Relaxed point defects in ZnZr8N4 (I4/m)

Each is one defect in a periodic cell, named by the atoms that it adds and removes. Nearby atoms may have rearranged, and its site needn't be the most stable one. Unless it was free, the lattice is the bulk crystal's, which may come from another functional.

One interstitial B atom (BN20Zn5Zr40), relaxed in PBEsol with the lattice free:
66
Lattice="0.0229 -11.2157 0 5.636 5.5965 8.1475 -0.046 22.4314 16.2951" pbc="T T T"
N 1.76 -3.54 3.245
Zr 0.476 3.816 3.27
Zr 1.806 -5.102 4.882
Zr 1.658 -1.972 4.918
Zr 2.079 1.629 4.924
N 2.049 3.904 4.891
Zr 4.029 -3.559 6.513
N 1.758 -3.526 6.513
Zr 3.889 -0.443 6.513
B 1.655 -0.184 6.513
N 3.708 1.838 6.513
Zr 0.474 3.83 6.513
Zr 3.577 4.042 6.513
N 3.919 -2.013 8.136
Zr 2.079 1.629 8.103
Zr 5.208 1.84 8.142
N 2.049 3.904 8.135
Zr 1.783 6.114 8.144
Zr 1.635 9.244 8.108
Zn 5.627 5.626 8.169
Zr 3.89 -0.436 9.787
N 3.616 1.767 9.766
Zr 0.476 3.816 9.756
Zr 3.568 4.005 9.761
N 1.737 7.676 9.782
Zr 3.985 7.675 9.772
Zr 5.195 1.847 11.404
N 2.036 3.878 11.386
Zn 5.584 5.639 11.353
Zr 1.795 6.091 11.403
Zr 1.635 9.219 11.38
N 3.89 9.218 11.388
Zr 2.052 12.847 11.379
Zr 3.539 3.966 13.011
N 1.744 7.689 13.028
Zr 3.948 7.716 13.01
Zr 3.849 10.785 13.027
N 3.568 12.965 13.028
Zr 0.451 15.037 13.027
Zn 5.267 5.687 14.661
Zr 1.638 9.224 14.661
N 3.888 9.212 14.661
Zr 2.026 12.841 14.661
Zr 5.152 13.05 14.661
N 2.025 15.094 14.661
Zr 1.816 17.305 14.661
Zr 3.948 7.716 16.311
Zr 3.849 10.785 16.294
N 3.568 12.965 16.294
Zr 0.451 15.037 16.295
Zr 3.516 15.182 16.311
N 1.721 18.904 16.294
Zr 2.052 12.846 17.942
Zr 5.172 13.063 17.918
N 2.013 15.094 17.935
Zr 1.772 17.307 17.919
Zr 1.612 20.434 17.942
N 3.867 20.434 17.933
Zn 5.561 16.855 17.968
Zr 3.962 18.891 19.55
Zr 3.844 21.996 19.535
N 3.593 12.982 19.555
Zr 3.545 15.221 19.561
Zr 5.185 13.055 21.18
Zn 5.604 16.842 21.152
N 3.873 20.419 21.186
